Relaxed structures: Pd3Lu on amorphous SiO2

The learned potential PET-MAD made the oxide and the electrode by melting and quenching. DFT then relaxed the atoms toward forces of 0.1 eV/Å.

A periodic stack of oxide and electrode (Lu17O68Pd49Si34), relaxed in r2SCAN:
168
Lattice="10.5 0 0 0 10.5 0 0 0 24.5343" pbc="T T T"
O 8.961 2.863 0.44
Si 6.596 5.134 0.382
Si 3.864 6.215 0.441
O 5.435 9.843 0.549
O 3.029 4.825 0.696
O 7.974 10.101 0.729
Si 4.175 0.355 0.838
Si 0.359 7.381 0.912
O 0.723 5.803 1.015
O 5.352 5.938 0.97
O 9.232 7.437 0.975
O 0.938 3.083 1.164
O 3.326 7.421 1.342
O 2.874 10.004 1.281
Si 1.626 4.546 1.455
O 7.787 5.129 1.487
Si 9.963 2.539 1.655
Si 8.457 6.485 2.03
O 9.81 0.946 2.076
O 4.418 1.381 2.1
O 1.069 8.263 2.109
Si 2.655 8.649 2.109
Si 8.333 0.198 2.194
O 7.382 1.454 2.59
O 7.247 7.29 2.723
O 9.516 3.462 2.908
O 1.793 4.497 3.079
O 9.631 6.222 3.1
O 5.761 3.348 3.293
O 8.051 9.636 3.426
Si 4.598 2.173 3.497
O 3.412 8.914 3.563
Si 6.916 2.304 3.863
O 3.551 6.425 3.859
Si 7.409 8.234 4.015
O 3.19 2.549 4.176
Si 1.977 3.606 4.423
Si 9.557 3.497 4.525
Si 4.237 7.818 4.456
O 5.672 1.436 4.644
O 5.825 8.197 4.591
Si 9.776 6.471 4.683
O 0.561 2.883 4.838
O 8.128 2.709 4.865
O 0.864 6.855 4.945
O 8.569 7.564 5.003
Si 2.404 6.314 5.07
O 9.469 4.956 5.233
O 2.375 4.753 5.525
O 3.404 7.421 5.932
Lu 6.055 1.453 7.208
Pd 2.523 2.832 7.457
Pd 8.43 9.732 7.668
Pd 9.332 6.506 7.914
Pd 5.608 9.285 7.883
Pd 10.386 3.684 8.024
Pd 7.545 4.309 8.099
Lu 3.943 6.846 8.161
Lu 0.725 0.853 8.285
Pd 4.781 4.065 8.402
Pd 8.44 1.824 8.547
Pd 0.361 8.63 8.596
Pd 3 9.5 8.791
Pd 1.383 6.07 8.97
Pd 4.131 1.448 9.165
Lu 7.765 8.015 9.561
Pd 6.641 0.167 9.86
Lu 2.169 3.575 9.969
Pd 6.314 5.792 9.979
Lu 9.302 5.016 10.169
Lu 6.42 2.931 10.342
Pd 4.891 8.224 10.339
Pd 9.411 10.256 10.278
Pd 10.099 2.434 10.661
Pd 1.848 0.641 10.802
Pd 3.696 5.732 10.857
Lu 1.897 8.067 10.906
Lu 4.515 0.029 11.8
Pd 0.969 5.429 11.769
Pd 4.067 2.844 11.87
Pd 6.94 8.745 12.121
Pd 9.987 8.233 12.199
Pd 8.181 3.547 12.29
Pd 8.169 6.297 12.315
Pd 7.396 0.949 12.359
Pd 5.737 5.017 12.58
Pd 1.446 2.656 12.677
Lu 10.115 0.516 12.795
Pd 4.063 7.82 12.934
Pd 1.982 9.762 13.276
Lu 3.123 4.874 13.774
Pd 1.532 7.159 13.826
Pd 10.376 4.437 13.949
Pd 3.361 1.459 14.205
Lu 5.919 2.659 14.175
Pd 8.425 9.259 14.268
Pd 5.788 10.195 14.298
Lu 6.214 7.224 14.453
Pd 8.816 2.203 14.568
Pd 7.733 4.774 14.609
Lu 9.606 6.847 15.085
Pd 0.107 10.363 15.53
Lu 0.966 2.454 15.596
Lu 3.343 9.614 15.664
Pd 5.39 4.942 15.826
Pd 3.631 6.962 15.759
Pd 1.467 5.26 16.059
Pd 3.413 3.314 16.172
Lu 7.791 0.507 16.391
Pd 1.135 8.098 16.416
Pd 5.023 1.164 16.494
Pd 9.456 4.053 16.554
Pd 6.066 8.777 16.718
Pd 7.517 6.337 16.799
Pd 8.911 8.721 17.214
Pd 10.122 6.34 17.809
O 7.074 1.128 18.195
O 9.412 1.975 18.975
Si 7.249 8.486 19.019
O 1.786 2.015 19.191
O 6.681 6.94 19.233
Si 7.833 1.734 19.441
O 4.481 2.613 19.502
Si 0.263 2.095 19.841
O 7.108 3.136 19.818
O 1.394 5.823 19.771
O 6.148 9.456 19.947
Si 3.073 2.248 20.209
Si 5.625 3.398 20.375
O 5.362 4.986 20.375
O 8.339 8.733 20.358
O 0.139 3.556 20.583
Si 6.374 6.22 20.634
O 0.283 0.842 20.846
O 7.794 0.829 20.813
Si 1.375 4.553 20.872
O 2.663 3.594 21.034
Si 1.682 6.866 21.033
O 3.196 7.373 20.985
Si 7.304 9.792 21.077
O 3.346 1.016 21.227
O 7.779 5.644 21.229
O 0.738 8.122 21.364
O 5.688 7.268 21.681
O 5.457 2.853 21.914
O 1.414 5.626 22.113
Si 4.222 7.701 22.191
Si 0.264 0.616 22.427
Si 3.251 0.222 22.632
O 7.918 2.943 22.588
O 4.008 9.28 22.558
Si 8.461 5.878 22.668
O 9.142 7.312 22.705
Si 10.35 8.337 22.71
O 6.986 9.592 22.702
O 9.79 9.867 22.773
O 1.682 0.08 22.956
O 10.402 2.062 23.057
O 9.549 4.736 23.134
Si 6.439 2.702 23.174
Si 9.271 3.16 23.411
O 3.857 6.74 23.451
O 7.219 5.951 23.69
O 3.821 1.039 23.937
O 6.479 1.293 23.896
O 0.774 8.016 24.02
Si 6.756 10.251 24.178
O 6.082 3.711 24.388

A periodic stack of oxide and electrode (Lu17O68Pd49Si34), relaxed in r2SCAN:
168
Lattice="10.5 0 0 0 10.5 0 0 0 26.9064" pbc="T T T"
O 6.854 7.674 0.112
O 5.415 5.423 0.351
Si 3.42 8.5 0.492
Si 5.182 3.872 0.74
O 6.669 3.232 0.899
O 9.332 4.017 0.9
Si 0.227 4.862 0.996
Si 5.882 6.805 1.052
O 7.225 10.117 1.084
O 1.535 3.957 1.329
O 4.556 7.692 1.325
O 2.753 9.55 1.523
Si 8.101 3.286 1.67
O 8.564 1.765 1.943
O 2.547 1.668 2.022
O 4.194 3.794 2.041
O 0.035 5.926 2.208
Si 7.955 0.32 2.328
Si 2.662 3.263 2.255
O 6.712 6.431 2.406
Si 2.52 0.175 2.633
O 9.126 9.819 2.794
O 7.783 4.062 3.066
O 1.118 10.379 3.355
O 6.914 0.559 3.553
Si 7.381 5.54 3.583
Si 10.322 6.412 3.73
O 3.667 0.138 3.79
O 2.366 3.63 3.809
O 0.175 7.974 3.846
Si 10.337 9.533 3.813
O 8.756 6.2 4.151
O 4.761 7.652 4.412
O 6.219 5.402 4.74
O 0.906 5.666 4.689
O 0.012 2.063 4.952
Si 2.125 4.666 5.019
Si 6.703 0.535 5.151
Si 4.928 6.227 5.232
Si 3.819 0.534 5.342
O 9.889 10.014 5.305
O 3.541 5.425 5.354
O 5.274 1.244 5.515
O 6.504 9.454 5.574
Si 5.178 8.561 5.715
Si 9.602 1.007 5.855
O 7.995 1.214 5.886
O 2.52 1.288 5.902
Si 1.19 2.205 6.12
O 3.92 9.55 6.139
O 1.668 3.734 6.282
O 5.334 7.155 6.628
O 0.112 1.404 7.169
Lu 2.815 9.243 8.28
Pd 0.092 8.659 8.387
Pd 9.724 4.546 8.506
Lu 6.14 7.115 8.871
Pd 8.045 9.68 9.07
Pd 5.347 10.013 9.186
Pd 3.183 1.227 9.319
Lu 0.077 0.787 9.425
Pd 5.732 2.25 9.523
Pd 4.213 4.793 9.452
Pd 8.777 6.92 9.479
Lu 1.095 6.147 9.611
Pd 8.474 2.416 9.662
Pd 7.031 4.778 9.712
Pd 1.704 3.479 10.049
Pd 3.767 7.457 10.216
Pd 1.406 8.83 10.67
Pd 9.764 4.444 11.123
Lu 7.167 0.687 11.325
Pd 6.398 8.471 11.34
Pd 9.175 8.899 11.322
Lu 3.915 9.993 11.499
Pd 1.798 1.293 11.605
Lu 4.272 3.156 11.574
Pd 2.695 5.41 11.843
Pd 5.455 5.771 11.775
Pd 9.6 1.688 12.127
Pd 7.361 3.466 12.061
Lu 8.099 6.358 12.173
Pd 0.359 6.692 12.398
Pd 2.791 7.936 12.913
Lu 0.987 3.551 13.075
Lu 0.554 9.709 13.071
Pd 5.724 10.137 13.544
Pd 5.589 2.247 13.673
Pd 8.368 10.179 13.828
Pd 3.006 0.601 13.938
Pd 6.347 7.508 13.979
Pd 4.023 5.88 14.201
Pd 6.568 4.805 14.332
Pd 9.385 4.993 14.286
Pd 9.421 7.821 14.519
Pd 3.244 3.266 14.571
Lu 8.148 2.305 14.687
Pd 0.188 1.267 14.784
Lu 1.42 6.33 15.065
Lu 4.061 8.73 15.268
Pd 1.341 9.184 15.609
Pd 5.037 0.918 15.875
Pd 0.704 3.782 15.925
Pd 6.761 9.242 16.093
Lu 7.854 6.549 16.336
Lu 2.429 1.378 16.614
Lu 5.544 3.634 16.609
Pd 5.215 6.589 16.556
Lu 9.301 9.945 16.677
Pd 8.509 3.948 16.789
Pd 3.158 4.806 16.782
Pd 7.334 1.434 17.224
Pd 10.347 7.44 17.201
Pd 2.694 7.412 17.302
Pd 10.104 1.831 17.519
Pd 4.083 9.729 17.75
Pd 1.336 9.648 18.219
Pd 4.547 1.88 18.343
Pd 1.922 3.179 18.398
O 9.909 7.543 19.44
Si 0.448 8.909 20.194
O 0.847 2.453 20.364
O 0.164 5.116 20.526
O 1.657 10.253 20.576
Si 10.164 6.646 20.776
O 9.644 9.668 20.878
Si 0.105 3.659 21.222
Si 1.453 1.183 21.287
O 0.821 7.696 21.318
O 9.085 3.201 21.405
O 8.849 6.561 21.742
O 2.714 1.959 22.015
O 6.518 2.999 21.968
O 8.17 0.8 22.205
Si 8.014 2.383 22.28
O 3.68 7.238 22.25
Si 9.538 10.438 22.278
O 0.313 0.941 22.44
O 6.491 7.686 22.462
O 3.344 4.63 22.642
O 0.897 3.74 22.652
Si 2.437 3.297 22.928
Si 7.731 6.708 22.89
Si 5.001 7.76 23.094
O 7.015 5.319 23.243
Si 6.628 3.789 23.42
Si 3.391 6.068 23.395
O 4.751 9.252 23.646
O 9.503 9.511 23.582
O 7.977 2.939 23.845
O 4.739 6.57 24.236
O 5.352 3.57 24.346
O 8.431 7.244 24.254
O 2.785 2.899 24.464
O 2.163 6.115 24.456
Si 9.428 8.42 24.746
O 4.613 1.058 24.847
Si 4.266 2.604 25.043
Si 4.955 10.011 25.046
O 0.391 7.864 25.098
O 6.489 9.847 25.51
Si 1.369 6.755 25.716
O 8.87 9.071 26.13
O 4.02 9.362 26.186
O 0.512 5.62 26.508
O 4.324 3.014 26.595
Si 7.362 9.174 26.678
O 2.346 7.449 26.813

A periodic stack of oxide and electrode (Lu17O68Pd49Si34), relaxed in r2SCAN:
168
Lattice="10.5 0 0 0 10.5 0 0 0 27.4922" pbc="T T T"
O 5.178 1.219 0.019
O 8.225 8.117 0.513
Si 9.664 7.371 0.718
Si 6.781 8.642 1.004
O 3.093 0.082 1.058
Si 5.802 1.089 1.496
O 0.012 8.487 1.486
O 9.9 6.017 1.639
O 6.634 10.198 1.586
O 6.431 2.538 2.025
O 6.498 7.57 2.16
O 0.963 0.161 2.308
O 4.161 4.168 2.42
O 1.997 5.83 2.366
Si 2.56 0.475 2.562
O 4.527 1.376 2.609
Si 0.001 9.479 2.727
Si 0.439 5.452 2.772
Si 5.083 2.933 2.921
O 0.391 3.837 2.982
Si 3.376 5.435 3.133
O 9.049 10.079 3.224
O 2.184 1.929 3.281
O 4.434 6.643 3.331
Si 5.949 7.163 3.58
O 3.132 9.86 3.638
Si 0.837 2.595 3.941
O 0.593 8.718 4.024
O 0.023 6.056 4.223
O 9.955 1.783 4.277
O 6.854 6.037 4.355
O 5.361 3.215 4.477
O 6.108 8.495 4.512
Si 9 0.494 4.583
O 2.914 5.06 4.623
O 7.441 0.826 5.012
Si 3.408 9.817 5.238
O 4.583 0.473 5.384
O 1.428 3.033 5.406
Si 0.514 9.13 5.587
Si 10.407 6.2 5.829
O 9.742 10.145 5.777
Si 2.301 4.297 5.898
Si 7.215 5.9 5.949
O 1.929 9.873 5.948
Si 6.095 0.716 5.962
O 4.113 8.529 6.008
Si 5.289 3.47 6.069
Si 5.74 8.462 6.102
O 8.829 5.796 6.191
O 0.201 7.721 6.332
O 6.354 4.623 6.506
O 1.121 5.296 6.515
O 3.766 3.837 6.617
O 6.51 7.179 6.705
O 5.908 2.12 6.754
O 6.328 9.827 6.864
Pd 0.41 5.738 9.071
Pd 9.508 9.698 9.219
Pd 4.123 1.015 9.391
Pd 2.185 3.282 9.37
Pd 2.998 6.233 9.415
Pd 3.526 8.863 9.411
Lu 4.959 4.295 9.486
Lu 6.521 9.762 9.467
Pd 1.433 0.35 9.709
Lu 9.721 3.451 9.745
Pd 8.407 7.212 9.827
Pd 5.577 7.048 9.862
Pd 6.678 2.031 10.045
Pd 7.381 4.809 10.684
Lu 0.766 8.12 10.655
Pd 9.206 1.345 11.029
Pd 4.079 2.691 11.44
Pd 9.916 5.6 11.542
Lu 2.115 4.908 11.566
Pd 8.429 9.341 11.589
Pd 1.363 2.108 11.709
Lu 3.371 10.235 11.724
Pd 3.585 7.464 11.834
Pd 6.177 0.038 12.231
Lu 6.783 7.299 12.25
Pd 5.074 5.085 12.433
Pd 0.414 10.202 12.429
Lu 6.676 2.803 12.594
Pd 9.821 7.757 13.221
Lu 10.098 3.208 13.459
Pd 8.296 5.306 13.598
Pd 8.612 0.841 13.654
Pd 4.39 1.338 13.799
Pd 2.626 3.423 13.863
Pd 1.926 8.462 13.99
Pd 0.792 5.652 14.084
Pd 4.758 8.932 14.144
Pd 7.537 8.962 14.328
Lu 3.561 6.248 14.476
Lu 1.695 0.772 14.608
Pd 6.221 6.527 14.831
Pd 7.576 3.143 15.064
Pd 5.001 3.878 15.115
Pd 10.183 9.53 15.354
Lu 6.408 0.708 15.559
Lu 9.152 7.025 15.835
Pd 9.816 1.663 15.922
Pd 9.638 4.336 16.107
Pd 3.681 1.657 16.342
Pd 1.835 6.886 16.448
Lu 1.824 3.863 16.572
Pd 6.305 8.642 16.75
Lu 3.489 9.135 16.737
Pd 7.162 5.208 16.977
Pd 4.591 6.407 17.023
Pd 1.344 0.468 17.329
Pd 7.726 2.415 17.624
Pd 0.273 8.535 17.847
Lu 5.119 3.659 17.87
Pd 5.549 0.701 18.095
Pd 0.033 5.792 18.126
Pd 0.031 2.82 18.236
Pd 8.209 7.43 18.238
Lu 8.553 10.257 18.236
Pd 2.787 5.244 18.604
Pd 2.838 2.321 18.733
Si 0.527 8.641 20.108
O 8.127 9.96 20.211
O 0.689 10.276 20.47
O 1.952 8.07 20.722
O 7.257 7.49 20.763
O 3.052 5.747 21.221
O 9.832 8.147 21.158
Si 8.3 8.723 21.195
O 5.625 5.332 21.31
O 4.618 7.789 21.297
Si 5.985 6.924 21.578
Si 3.06 7.349 21.586
O 1.48 1.942 21.656
Si 0.906 0.438 21.902
O 3.709 3.339 21.901
Si 4.206 4.874 21.982
Si 2.314 2.915 22.639
O 7.907 9.073 22.752
O 10.121 0.352 22.957
O 1.838 10.074 22.983
O 1.435 4.224 23.073
O 6.356 7.041 23.161
O 2.804 7.425 23.203
O 4.277 5.31 23.555
Si 7.216 8.191 23.907
O 2.65 2.138 24.019
Si 0.586 10.079 24.069
Si 3.443 6.465 24.35
O 10.35 5.835 24.49
Si 1.082 4.776 24.574
O 0.183 8.615 24.622
O 6.198 9.064 24.832
O 8.334 7.502 24.86
Si 9.906 7.27 25.138
O 2.308 5.658 25.18
O 0.842 0.641 25.288
Si 1.742 2.003 25.358
O 4.277 7.345 25.415
O 0.899 3.41 25.484
Si 5.016 8.703 25.88
O 3.932 9.908 26.073
O 2.762 1.791 26.593
O 10.193 7.088 26.726
Si 3.701 0.605 27.147
O 5.693 8.47 27.334
